Relaxed surfaces of NbV5C3 (C2/m)

Miller indices refer to the conventional cell with roughly a = 9.3 Å, b = 6.7 Å, c = 7.6 Å, beta = 115.7°. A slab's termination, or an adsorbate's site, needn't be the most stable one. Unless it was free, the lattice is the bulk crystal's, which may come from another functional.

A (10-1) slab with N added as an adsorbate (18 C, 1 N, 6 Nb and 30 V atoms), relaxed in RPBE with the first 36 atoms held:
55
Lattice="6.7377 0 0 0 9.1122 0 0 0 24.675" pbc="T T F"
Nb 0 7.47 6.229
V 0 1.591 6.331
V 0 4.631 6.377
C 3.369 4.546 7.391
C 3.369 1.501 7.495
C 0 3.121 7.547
C 3.369 7.6 7.511
C 0 9.086 7.473
V 2.045 3.025 7.655
V 4.693 3.025 7.655
C 0 6.049 7.718
V 2.041 6.066 7.686
V 4.696 6.066 7.686
V 2.048 9.109 7.758
V 4.69 9.109 7.758
Nb 0 1.524 9.008
V 0 4.541 9.042
V 0 7.614 9.016
V 3.369 7.597 9.639
V 3.369 1.529 9.654
Nb 3.369 4.506 9.678
C 3.369 0.054 11.007
V 1.358 9.094 11.011
V 5.38 9.094 11.011
C 0 1.51 11.087
C 0 4.549 11.092
V 1.347 6.066 11.087
C 3.369 6.066 11.087
V 5.39 6.066 11.087
C 0 7.583 11.083
V 1.358 3.038 11.164
C 3.369 2.965 11.168
V 5.38 3.038 11.164
V 3.369 1.491 12.521
V 3.369 4.535 12.536
Nb 3.369 7.626 12.497
V 0 4.525 13.145
V 0.001 7.545 13.13
Nb 6.736 1.539 13.176
V 2.035 3.027 14.402
V 4.701 3.028 14.405
C 0 6.091 14.486
V 2.035 6.057 14.48
V 4.702 6.057 14.48
C 6.736 8.991 14.512
V 2.048 9.102 14.471
V 4.687 9.103 14.468
C 3.367 1.528 14.668
C 3.369 4.526 14.654
C 0 3.045 14.811
C 3.369 7.569 14.77
V 6.736 1.176 15.948
V 6.736 7.657 15.916
Nb 6.734 4.709 15.96
N 6.734 8.978 17.151

A (10-1) slab with N added as an adsorbate (18 C, 1 N, 6 Nb and 30 V atoms), relaxed in RPBE with the first 36 atoms held:
55
Lattice="6.7377 0 0 0 9.1122 0 0 0 24.675" pbc="T T F"
Nb 0 7.47 6.229
V 0 1.591 6.331
V 0 4.631 6.377
C 3.369 4.546 7.391
C 3.369 1.501 7.495
C 0 3.121 7.547
C 3.369 7.6 7.511
C 0 9.086 7.473
V 2.045 3.025 7.655
V 4.693 3.025 7.655
C 0 6.049 7.718
V 2.041 6.066 7.686
V 4.696 6.066 7.686
V 2.048 9.109 7.758
V 4.69 9.109 7.758
Nb 0 1.524 9.008
V 0 4.541 9.042
V 0 7.614 9.016
V 3.369 7.597 9.639
V 3.369 1.529 9.654
Nb 3.369 4.506 9.678
C 3.369 0.054 11.007
V 1.358 9.094 11.011
V 5.38 9.094 11.011
C 0 1.51 11.087
C 0 4.549 11.092
V 1.347 6.066 11.087
C 3.369 6.066 11.087
V 5.39 6.066 11.087
C 0 7.583 11.083
V 1.358 3.038 11.164
C 3.369 2.965 11.168
V 5.38 3.038 11.164
V 3.369 1.491 12.521
V 3.369 4.535 12.536
Nb 3.369 7.626 12.497
V 0 4.574 13.146
V 0 7.605 13.127
Nb 0 1.451 13.177
V 2.055 3.037 14.396
V 4.683 3.037 14.396
C 0 3.088 14.546
C 0 6.077 14.476
V 2.034 6.074 14.496
V 4.704 6.074 14.496
V 2.035 9.106 14.474
V 4.702 9.106 14.474
C 3.369 1.512 14.661
C 3.369 4.552 14.663
C 3.369 7.595 14.769
C 0 9.031 14.785
V 0 7.426 15.814
V 0 1.73 15.956
Nb 0 4.483 16.046
N 0 2.927 17.245

A (10-1) slab with N added as an adsorbate (18 C, 1 N, 6 Nb and 30 V atoms), relaxed in RPBE with the first 36 atoms held:
55
Lattice="6.7377 0 0 0 9.1122 0 0 0 24.675" pbc="T T F"
Nb 0 7.47 6.229
V 0 1.591 6.331
V 0 4.631 6.377
C 3.369 4.546 7.391
C 3.369 1.501 7.495
C 0 3.121 7.547
C 3.369 7.6 7.511
C 0 9.086 7.473
V 2.045 3.025 7.655
V 4.693 3.025 7.655
C 0 6.049 7.718
V 2.041 6.066 7.686
V 4.696 6.066 7.686
V 2.048 9.109 7.758
V 4.69 9.109 7.758
Nb 0 1.524 9.008
V 0 4.541 9.042
V 0 7.614 9.016
V 3.369 7.597 9.639
V 3.369 1.529 9.654
Nb 3.369 4.506 9.678
C 3.369 0.054 11.007
V 1.358 9.094 11.011
V 5.38 9.094 11.011
C 0 1.51 11.087
C 0 4.549 11.092
V 1.347 6.066 11.087
C 3.369 6.066 11.087
V 5.39 6.066 11.087
C 0 7.583 11.083
V 1.358 3.038 11.164
C 3.369 2.965 11.168
V 5.38 3.038 11.164
V 3.369 1.491 12.521
V 3.369 4.535 12.536
Nb 3.369 7.626 12.497
V 0.017 4.529 13.15
V 0.019 7.545 13.132
Nb 0.019 1.534 13.172
V 2.06 2.99 14.397
V 4.713 3.048 14.406
V 4.716 6.023 14.475
C 0.018 6.095 14.497
V 2.058 6.097 14.461
C 6.716 9.005 14.491
V 4.69 9.098 14.469
C 3.375 4.526 14.65
C 3.417 1.522 14.689
C 0.019 3.055 14.754
C 3.438 7.563 14.796
V 2.057 9.101 14.781
V 0.189 1.286 15.903
Nb 0.039 4.683 15.947
V 0.216 7.631 15.868
N 1.086 9.033 16.717

A (10-1) slab (18 C, 6 Nb and 30 V atoms), relaxed in RPBE with the first 36 atoms held:
54
Lattice="6.7377 0 0 0 9.1122 0 0 0 24.675" pbc="T T F"
Nb 0 7.47 6.229
V 0 1.591 6.331
V 0 4.631 6.377
C 3.369 4.546 7.391
C 3.369 1.501 7.495
C 0 3.121 7.547
C 3.369 7.6 7.511
C 0 9.086 7.473
V 2.045 3.025 7.655
V 4.693 3.025 7.655
C 0 6.049 7.718
V 2.041 6.066 7.686
V 4.696 6.066 7.686
V 2.048 9.109 7.758
V 4.69 9.109 7.758
Nb 0 1.524 9.008
V 0 4.541 9.042
V 0 7.614 9.016
V 3.369 7.597 9.639
V 3.369 1.529 9.654
Nb 3.369 4.506 9.678
C 3.369 0.054 11.007
V 1.358 9.094 11.011
V 5.38 9.094 11.011
C 0 1.51 11.087
C 0 4.549 11.092
V 1.347 6.066 11.087
C 3.369 6.066 11.087
V 5.39 6.066 11.087
C 0 7.583 11.083
V 1.358 3.038 11.164
C 3.369 2.965 11.168
V 5.38 3.038 11.164
V 3.369 1.491 12.521
V 3.369 4.535 12.536
Nb 3.369 7.626 12.497
V 0.003 7.587 13.131
Nb 0.001 1.5 13.167
V 0.001 4.515 13.161
V 2.048 3.023 14.413
V 4.692 3.022 14.412
C 0.001 6.085 14.457
V 2.042 6.065 14.488
V 4.698 6.063 14.489
V 2.045 9.104 14.526
V 4.694 9.106 14.526
C 0 9.006 14.608
C 3.369 1.52 14.679
C 0.001 3.04 14.719
C 3.37 4.529 14.659
C 3.371 7.583 14.787
V 6.736 1.398 15.847
V 0.002 7.51 15.801
Nb 0.001 4.67 15.948

A (010) slab with N added as an adsorbate (18 C, 1 N, 6 Nb and 30 V atoms), relaxed in RPBE with the first 33 atoms held:
55
Lattice="7.6211 0 0 -3.6106 8.3664 0 0 0 24.2329" pbc="T T F"
V 3.194 1.456 6.249
V 0.816 6.91 6.249
V 2.005 4.183 6.28
C 0 0 7.362
C 3.811 0 7.392
C -1.147 2.872 7.389
C 5.157 5.495 7.389
C 2.618 2.806 7.488
C 1.393 5.561 7.488
Nb 5.743 0.889 7.558
V 0.706 1.967 7.61
V 4.558 3.611 7.61
V -0.547 4.756 7.61
V 3.304 6.4 7.61
Nb -1.732 7.477 7.558
V 3.133 1.348 8.849
V 0.878 7.018 8.849
V 2.005 4.183 8.855
V 0 0 9.519
V -1.129 2.81 9.509
V 5.14 5.556 9.509
V 5.119 0.586 10.866
C 3.16 1.305 10.866
C -0.597 1.394 10.866
V 1.282 2.204 10.866
Nb 3.918 3.309 10.866
C -1.805 4.183 10.866
C 2.005 4.183 10.866
Nb 0.093 5.057 10.866
V 2.729 6.163 10.866
C 4.607 6.972 10.866
C 0.851 7.062 10.866
V -1.109 7.781 10.866
V 0.044 0.017 12.231
V -1.103 2.822 12.227
V 5.188 5.576 12.231
V 3.06 1.388 12.885
V 1.947 4.154 12.881
V 0.859 6.937 12.88
V 3.288 6.388 14.025
Nb 5.712 0.896 14.15
V 0.695 1.933 14.12
V 4.539 3.602 14.093
V -0.564 4.77 14.104
C 0.17 8.351 14.104
C 2.602 2.787 14.305
C -1.173 2.872 14.347
C 5.117 5.483 14.344
C 1.385 5.56 14.317
C 3.946 8.336 14.381
Nb -1.779 7.469 14.517
V 3.139 1.243 15.54
V 2.002 4.167 15.464
V 0.644 7.027 15.53
N -0.701 7.972 16.404

A (010) slab with N added as an adsorbate (18 C, 1 N, 6 Nb and 30 V atoms), relaxed in RPBE with the first 33 atoms held:
55
Lattice="7.6211 0 0 -3.6106 8.3664 0 0 0 24.2329" pbc="T T F"
V 3.194 1.456 6.249
V 0.816 6.91 6.249
V 2.005 4.183 6.28
C 0 0 7.362
C 3.811 0 7.392
C -1.147 2.872 7.389
C 5.157 5.495 7.389
C 2.618 2.806 7.488
C 1.393 5.561 7.488
Nb 5.743 0.889 7.558
V 0.706 1.967 7.61
V 4.558 3.611 7.61
V -0.547 4.756 7.61
V 3.304 6.4 7.61
Nb -1.732 7.477 7.558
V 3.133 1.348 8.849
V 0.878 7.018 8.849
V 2.005 4.183 8.855
V 0 0 9.519
V -1.129 2.81 9.509
V 5.14 5.556 9.509
V 5.119 0.586 10.866
C 3.16 1.305 10.866
C -0.597 1.394 10.866
V 1.282 2.204 10.866
Nb 3.918 3.309 10.866
C -1.805 4.183 10.866
C 2.005 4.183 10.866
Nb 0.093 5.057 10.866
V 2.729 6.163 10.866
C 4.607 6.972 10.866
C 0.851 7.062 10.866
V -1.109 7.781 10.866
V 7.618 0.001 12.223
V -1.134 2.806 12.219
V 5.113 5.547 12.235
V 3.106 1.347 12.874
V 2.059 4.147 12.88
V 0.873 7.068 12.883
V 0.681 1.982 14.08
V 4.537 3.595 14.081
C 1.421 5.58 14.105
V 3.313 6.416 14.12
Nb -1.737 7.455 14.126
Nb 5.725 0.865 14.18
C -1.189 2.843 14.326
C 2.603 2.792 14.296
V -0.567 4.733 14.347
C 5.116 5.475 14.376
C 0.173 8.362 14.355
C 4.002 8.365 14.384
V 3.168 1.421 15.484
V 1.728 4.21 15.495
V 0.684 6.735 15.52
N 0.348 5.109 16.304

A (010) slab with N added as an adsorbate (18 C, 1 N, 6 Nb and 30 V atoms), relaxed in RPBE with the first 33 atoms held:
55
Lattice="7.6211 0 0 -3.6106 8.3664 0 0 0 24.2329" pbc="T T F"
V 3.194 1.456 6.249
V 0.816 6.91 6.249
V 2.005 4.183 6.28
C 0 0 7.362
C 3.811 0 7.392
C -1.147 2.872 7.389
C 5.157 5.495 7.389
C 2.618 2.806 7.488
C 1.393 5.561 7.488
Nb 5.743 0.889 7.558
V 0.706 1.967 7.61
V 4.558 3.611 7.61
V -0.547 4.756 7.61
V 3.304 6.4 7.61
Nb -1.732 7.477 7.558
V 3.133 1.348 8.849
V 0.878 7.018 8.849
V 2.005 4.183 8.855
V 0 0 9.519
V -1.129 2.81 9.509
V 5.14 5.556 9.509
V 5.119 0.586 10.866
C 3.16 1.305 10.866
C -0.597 1.394 10.866
V 1.282 2.204 10.866
Nb 3.918 3.309 10.866
C -1.805 4.183 10.866
C 2.005 4.183 10.866
Nb 0.093 5.057 10.866
V 2.729 6.163 10.866
C 4.607 6.972 10.866
C 0.851 7.062 10.866
V -1.109 7.781 10.866
V 0.001 0 12.219
V -1.113 2.814 12.224
V 5.124 5.553 12.224
V 3.101 1.403 12.884
V 2.004 4.183 12.884
V 0.909 6.963 12.885
Nb 5.751 0.896 14.143
V 0.716 1.97 14.108
V 4.548 3.609 14.102
V -0.539 4.757 14.102
V 3.294 6.396 14.107
Nb -1.742 7.47 14.143
C 3.81 0 14.155
C 2.624 2.791 14.338
C -1.147 2.882 14.338
C 5.156 5.484 14.338
C 1.386 5.575 14.34
C 7.62 0 14.369
V 2.005 4.182 15.472
V 3.3 1.225 15.583
V 0.707 7.141 15.583
N 0.193 8.364 16.799

A (010) slab (18 C, 6 Nb and 30 V atoms), relaxed in RPBE with the first 33 atoms held:
54
Lattice="7.6211 0 0 -3.6106 8.3664 0 0 0 24.2329" pbc="T T F"
V 3.194 1.456 6.249
V 0.816 6.91 6.249
V 2.005 4.183 6.28
C 0 0 7.362
C 3.811 0 7.392
C -1.147 2.872 7.389
C 5.157 5.495 7.389
C 2.618 2.806 7.488
C 1.393 5.561 7.488
Nb 5.743 0.889 7.558
V 0.706 1.967 7.61
V 4.558 3.611 7.61
V -0.547 4.756 7.61
V 3.304 6.4 7.61
Nb -1.732 7.477 7.558
V 3.133 1.348 8.849
V 0.878 7.018 8.849
V 2.005 4.183 8.855
V 0 0 9.519
V -1.129 2.81 9.509
V 5.14 5.556 9.509
V 5.119 0.586 10.866
C 3.16 1.305 10.866
C -0.597 1.394 10.866
V 1.282 2.204 10.866
Nb 3.918 3.309 10.866
C -1.805 4.183 10.866
C 2.005 4.183 10.866
Nb 0.093 5.057 10.866
V 2.729 6.163 10.866
C 4.607 6.972 10.866
C 0.851 7.062 10.866
V -1.109 7.781 10.866
V 0.011 0.004 12.222
V -1.122 2.813 12.225
V 5.134 5.554 12.225
V 3.123 1.346 12.882
V 2.004 4.185 12.879
V 0.879 7.014 12.883
V 0.706 1.967 14.129
V 4.556 3.608 14.122
V -0.548 4.755 14.121
V 3.303 6.402 14.124
Nb 5.741 0.889 14.176
C 2.619 2.801 14.245
Nb -1.733 7.475 14.185
C 3.808 0 14.326
C -1.149 2.873 14.347
C 5.156 5.491 14.343
C 1.392 5.564 14.252
C 7.62 0 14.38
V 3.205 1.45 15.483
V 2.002 4.177 15.452
V 0.811 6.922 15.484

A (310) slab (30 C, 10 Nb and 50 V atoms), relaxed in r2SCAN with the first 30 atoms held:
90
Lattice="7.5497 0 0 1.9804 10.8218 0 0 0 26.6217" pbc="T T F"
V 4.459 1.371 11.493
V 1.98 2.826 11.52
V 5.069 6.434 11.493
V 3.241 8.587 11.495
V 8.421 10.06 11.539
Nb 7.632 5.006 11.558
V 1.98 0.365 12.544
V 5.069 3.953 12.525
Nb 5.859 9.007 12.506
V 7.052 1.82 12.571
V 2.7 5.426 12.569
V 8.421 7.579 12.571
C 5.105 2.09 13.221
C 1.387 2.127 13.309
C 4.555 5.735 13.313
C 3.961 9.342 13.311
C 7.736 9.342 13.311
C 8.386 5.772 13.4
V 5.069 0.283 14.051
V 3.241 2.436 14.053
V 0.872 3.909 14.097
V 6.439 6.042 14.051
V 3.961 7.497 14.078
Nb 2.063 9.677 14.116
V 0.872 1.428 15.129
Nb 5.859 2.856 15.063
V 3.961 5.035 15.102
V 1.482 6.491 15.129
V 7.05 8.624 15.083
V 4.68 10.097 15.127
Nb 3.892 10.053 7.63
V 3.351 5.437 7.73
V 0.363 1.817 7.895
V 5.192 3.027 7.891
V 6.66 8.978 7.892
C 3.755 0.044 7.981
C 3.082 3.498 7.981
V 8.393 6.634 7.989
C 7.053 3.666 8.098
C 6.356 7.099 8.116
C 2.686 7.358 8.059
C 9.461 10.754 8.098
V 2.891 1.708 8.81
Nb 5.594 0.491 8.947
V 1.288 4.142 8.9
V 6.219 5.333 8.907
V 4.497 7.574 8.925
V 1.822 8.979 8.998
V 5.067 10.068 9.933
V 6.503 2.912 10.039
Nb 3.895 4.249 9.957
V 2.107 6.544 10.044
V 7.07 7.933 9.994
V 0.699 0.693 10.052
C 2.579 1.064 10.731
C 5.114 8.241 10.686
C 6.38 1.097 10.845
C 1.989 4.686 10.776
C 5.748 4.672 10.773
C 8.922 8.271 10.795
C 3.952 3.176 15.845
C 7.742 3.19 15.849
C 7.111 6.765 15.777
C 6.549 10.413 15.827
C 3.362 6.798 15.891
C 2.808 10.442 15.936
V 3.834 1.318 16.578
V 6.988 4.95 16.583
V 5.242 7.169 16.57
V 8.401 10.751 16.628
Nb 2.046 3.613 16.665
V 2.855 8.616 16.689
V 6.1 9.705 17.624
V 1.444 0.288 17.697
V 7.272 2.529 17.715
V 4.653 3.72 17.722
Nb 7.897 7.371 17.674
V 3.05 6.154 17.812
C 7.135 0.763 18.506
C 6.438 4.195 18.523
C 6.01 7.93 18.523
C 3.255 0.504 18.563
V 5.098 1.228 18.633
C 2.859 4.364 18.641
C 2.186 7.818 18.64
V 8.299 4.835 18.731
V 5.578 6.045 18.727
V 8.811 9.705 18.729
V 2.59 2.425 18.891
Nb 4.029 8.63 18.992

A (112) slab (30 C, 10 Nb and 50 V atoms), relaxed in r2SCAN with the first 30 atoms held:
90
Lattice="5.6817 0 0 -0.5029 14.4112 0 0 0 26.5988" pbc="T T F"
Nb -0.024 1.003 11.467
V 5.44 5.823 11.514
V 2.557 6.334 11.465
V 5.266 10.64 11.498
V 2.445 11.082 11.513
V 2.823 1.404 11.552
V 1.516 3.833 12.533
V 4.133 8.252 12.494
V 4.008 12.985 12.534
V 1.186 13.427 12.548
V 4.398 3.322 12.582
Nb 1.297 8.653 12.579
C 0 0 13.299
C 2.757 2.4 13.304
C -0.079 4.744 13.274
C 2.589 7.206 13.299
C 5.257 9.667 13.325
C 2.422 12.012 13.295
Nb 3.881 5.758 14.019
V 0.781 11.09 14.017
V 3.993 0.984 14.05
V 1.171 1.426 14.065
V 1.046 6.159 14.104
V 3.663 10.578 14.066
V 2.356 13.008 15.047
V 2.734 3.329 15.086
V -0.088 3.771 15.101
V 2.621 8.077 15.134
V -0.261 8.588 15.085
Nb 5.203 13.408 15.132
V 2.016 3.35 7.778
Nb 4.729 13.979 7.785
V 4.964 4.06 7.858
V 2.04 8.012 7.902
V 4.824 8.792 7.918
V 1.864 13.004 7.877
C 0.254 2.322 8.035
C 3.034 5.015 8.018
C -0.048 12.131 7.996
C 3.186 0.296 8.114
C 0.166 7.132 8.098
C 3.016 9.714 8.071
Nb 1.132 10.548 8.819
V 3.961 11.305 8.814
V 4.182 1.751 8.942
V 1.246 5.711 8.915
V 4.098 6.424 8.926
V 1.51 0.997 9.014
V 0.271 3.438 9.952
Nb 3.121 3.981 10.046
V 0.171 8.145 10.032
V 2.997 8.701 9.999
V 0.04 12.961 10.02
V 2.869 13.527 9.993
C 1.262 9.677 10.734
C 4.044 12.037 10.727
C 4.356 2.478 10.795
C 1.338 4.893 10.799
C 4.189 7.254 10.764
C 1.206 14.379 10.764
C 3.973 0.032 15.834
C 0.99 7.157 15.835
C 3.841 9.519 15.8
C 0.823 11.934 15.803
C 1.135 2.374 15.872
C 3.917 4.734 15.865
V 2.309 0.884 16.606
V 5.139 1.45 16.578
V 2.181 5.71 16.6
V 5.008 6.266 16.567
Nb 2.058 10.43 16.553
V 4.908 10.973 16.647
V 3.669 13.415 17.585
V 1.081 7.987 17.673
V 3.933 8.7 17.683
V 0.997 12.66 17.657
V 1.218 3.106 17.785
Nb 4.047 3.863 17.78
C 2.163 4.697 18.527
C 5.013 7.279 18.5
C 1.993 14.115 18.485
C 5.227 2.281 18.602
C 2.145 9.397 18.581
C 4.924 12.089 18.564
V 3.315 1.407 18.721
V 0.355 5.619 18.681
V 3.139 6.399 18.697
V 0.215 10.352 18.741
Nb 0.45 0.432 18.814
V 3.163 11.061 18.82

A (31-3) slab (30 C, 10 Nb and 50 V atoms), relaxed in r2SCAN with the first 33 atoms held:
90
Lattice="9.0523 0 0 -3.0295 10.5762 0 0 0 25.6125" pbc="T T F"
V 1.475 4.748 10.916
Nb 7.576 4.74 10.892
V 4.503 4.754 10.934
V 5.999 10.413 11.019
V 2.993 10.452 11.101
V -0.012 10.472 11.19
C 6.079 8.537 11.674
C -0.093 8.593 11.837
C 2.993 8.565 11.756
V 5.999 6.658 12.321
V 2.993 6.677 12.41
V -0.012 6.717 12.492
Nb 1.44 1.813 12.619
V 4.513 1.799 12.578
V 7.541 1.805 12.595
C -1.533 5.418 12.847
C 1.488 5.419 12.85
C 4.498 5.417 12.844
V -1.555 9.031 13.099
V 1.473 9.037 13.116
Nb 4.546 9.023 13.075
V 5.999 4.119 13.202
V 2.993 4.158 13.284
V -0.012 4.178 13.373
C 6.079 2.243 13.857
C 2.993 2.271 13.938
C -0.093 2.299 14.02
V 5.999 0.364 14.504
V 2.993 0.384 14.593
V -0.012 0.423 14.675
Nb -1.589 6.096 14.801
V 1.484 6.082 14.76
V 4.512 6.088 14.778
C 8.973 0.077 7.827
C 5.926 0.064 7.85
Nb 4.411 3.433 8.332
C 1.482 7.523 8.264
V 3.023 8.805 8.283
V 1.564 3.745 8.414
V 7.592 3.655 8.393
C -1.501 7.548 8.437
C 4.546 7.485 8.379
V 6.029 8.838 8.375
V -0.036 8.92 8.429
Nb 1.616 0.914 8.513
V 7.46 0.929 8.587
V 4.477 0.677 8.836
V 0.006 6.261 8.905
V 2.998 6.248 8.956
V 6.044 6.277 9.035
C 6.013 4.268 9.423
C 0.063 4.295 9.455
C 2.979 4.337 9.599
V -0.015 2.458 10.354
V 6.022 2.478 10.445
Nb 1.45 8.008 10.428
V 3.014 2.497 10.472
V -1.503 7.942 10.515
V 4.507 7.93 10.453
C 1.494 1.092 10.59
C 7.529 1.117 10.629
C 4.525 1.143 10.736
C -1.537 9.715 15.016
C 1.462 9.702 14.98
C 4.488 9.739 15.078
V 1.489 2.906 15.216
V 7.488 2.867 15.184
Nb 4.535 2.863 15.255
V -0.035 8.362 15.283
V 2.976 8.363 15.253
V 6.005 8.383 15.345
C 3.009 6.508 16.087
C 5.919 6.529 16.246
C -0.023 6.55 16.258
V -0.054 4.539 16.682
V 2.982 4.589 16.751
V 6.007 4.555 16.802
V 1.457 10.025 16.923
V -1.527 9.896 17.004
Nb 4.493 10.15 17.079
V -0.039 1.885 17.162
V 6.024 1.897 17.286
C 7.517 3.232 17.253
C 1.442 3.303 17.279
V -1.622 7.227 17.29
V 4.435 7.194 17.255
V 2.964 2.009 17.363
C 4.507 3.304 17.431
Nb 1.564 7.257 17.388
C 2.99 0.158 17.811

A (13-1) slab (30 C, 10 Nb and 50 V atoms), relaxed in r2SCAN with the first 30 atoms held:
90
Lattice="9.0523 0 0 -0.0363 10.917 0 0 0 24.7363" pbc="T T F"
C 2.937 4.399 10.537
C 0.056 4.234 10.589
C 6.023 4.316 10.563
V 5.999 7.941 10.813
V 2.993 8.023 10.775
V -0.012 8.113 10.757
V 7.543 2.945 11.002
V 1.518 2.963 10.997
Nb 4.47 2.986 10.989
C 1.505 1.013 11.621
C 4.526 1.016 11.62
C 7.547 1.019 11.619
V 1.473 10.005 12.238
V 7.498 9.987 12.244
Nb 4.546 9.963 12.251
V 3.017 5.009 12.428
V 9.028 4.837 12.483
V 6.023 4.926 12.465
C 2.993 8.633 12.678
C 6.079 8.551 12.704
C 8.96 8.715 12.651
V 3.006 1.34 12.927
V 0 1.423 12.89
V 6.047 1.512 12.872
Nb 1.44 7.303 13.104
V 4.513 7.261 13.117
V 7.541 7.279 13.111
C 1.497 5.333 13.735
C 4.518 5.336 13.734
C 7.528 5.33 13.736
C 1.496 3.456 7.728
C 7.521 3.198 7.993
C 4.435 3.159 8.148
Nb 1.607 1.464 8.213
C 0.074 0.045 8.301
C 6.035 0.024 8.313
V 4.54 1.281 8.348
C 3.043 10.837 8.345
V 7.574 1.358 8.368
V 0.05 6.946 8.361
V 5.958 6.919 8.358
V 3.001 7.012 8.353
V 0.004 4.133 8.587
V 5.996 4.106 8.614
V 2.955 4.289 8.558
Nb 7.543 9.577 8.83
V 1.505 9.631 8.946
V 4.526 9.599 8.972
C 1.508 7.608 9.44
C 4.488 7.599 9.434
C 7.525 7.562 9.364
V 0.002 0.413 10.404
V 3.008 0.405 10.403
V 6.055 0.455 10.376
V 1.474 5.742 10.368
Nb 7.57 5.726 10.377
V 4.499 5.765 10.361
V 7.519 3.421 14.441
V 4.509 3.398 14.465
Nb 1.578 3.41 14.55
V 2.975 9.152 14.62
V 8.999 9.156 14.632
V 6.006 9.022 14.681
C 3.077 1.942 14.825
C 0.006 2.048 14.816
C 5.985 2.094 14.778
V 6.021 5.93 14.936
V 3.021 5.925 14.951
V 9.026 5.873 14.989
V 1.503 0.61 15.15
V 4.55 0.589 15.073
Nb 7.522 0.629 15.123
C 1.486 9.593 15.944
C 4.47 9.564 15.915
C 7.492 9.6 16.023
V 1.439 7.538 16.451
V 4.471 7.502 16.468
Nb 7.487 7.554 16.646
V 3.328 1.91 16.746
V 5.94 2.325 16.706
V 8.944 2.621 16.686
V 7.502 4.737 16.862
Nb 4.417 4.665 17.008
V 1.408 4.851 16.987
C 5.938 6.107 17.046
C 2.918 6.219 17.007
V 0.012 10.164 17.031
V 3.014 10.161 17.036
V 5.898 10.262 17.018
C 9.028 6.147 17.073

A (001) slab (24 C, 8 Nb and 40 V atoms), relaxed in r2SCAN with the first 26 atoms held:
72
Lattice="5.6817 0 0 -2.1286 10.7937 0 0 0 28.4105" pbc="T T F"
C 3.511 2.541 11.929
C -0.394 7.937 11.929
V 0.68 4.603 12.848
V 2.456 10 12.848
C 0.497 0.36 13.07
V 5.054 1.999 13.133
V 3.479 4.176 13.133
C 2.274 5.757 13.07
V 1.149 7.396 13.133
V -0.426 9.573 13.133
Nb 2.219 1.606 13.248
Nb 3.996 7.003 13.248
C -0.562 3.705 14.205
C 1.215 9.102 14.205
V 0.506 0.366 15.14
V 2.283 5.763 15.14
C 2.195 1.589 15.336
V 1.024 3.207 15.336
V -0.539 5.367 15.336
C 3.972 6.985 15.336
V 2.801 8.604 15.336
V 1.238 10.764 15.336
V 3.884 2.811 15.533
V -0.021 8.208 15.533
C 1.047 4.869 16.467
C 2.824 10.266 16.467
C 0.217 0.201 7.681
C 4.869 3.549 8.281
C 0.891 8.901 8.303
V 3.051 2.585 8.481
V -0.834 7.884 8.492
V 0.148 1.838 8.664
V 2.556 10.013 8.709
V -0.386 10.429 8.722
V 0.886 4.569 8.76
V 3.543 4.961 8.85
V 1.818 7.238 8.871
C 1.863 1.393 9.619
C 3.645 6.784 9.594
V 3.585 0.961 10.625
Nb 4.782 3.502 10.608
Nb 0.876 8.912 10.611
V 1.977 3.108 10.718
V -0.34 6.34 10.663
V 3.763 8.521 10.688
C 0.837 4.74 10.8
C 2.609 10.143 10.792
V 0.666 0.48 11.039
V 2.452 5.873 11.025
V 5.084 1.253 17.4
Nb 3.955 6.839 17.393
Nb 2.279 1.352 17.544
V 1.131 6.598 17.512
C -0.059 8.197 17.539
C 3.858 2.858 17.557
V 2.565 4.373 17.699
V -0.223 4.078 17.811
V 1.484 9.481 17.805
V -1.436 9.664 17.762
C 0.604 0.596 18.792
C 2.6 6.144 18.87
V -0.013 7.826 19.504
V 2.858 8.107 19.516
V 1.01 2.388 19.605
V 3.815 2.886 19.558
V 4.375 5.544 19.677
Nb 4.483 0.214 19.902
C -0.244 3.876 20.02
V -0.309 10.449 19.999
C 1.269 9.199 20.071
C 2.723 1.392 20.21
Nb 1.383 5.183 20.168
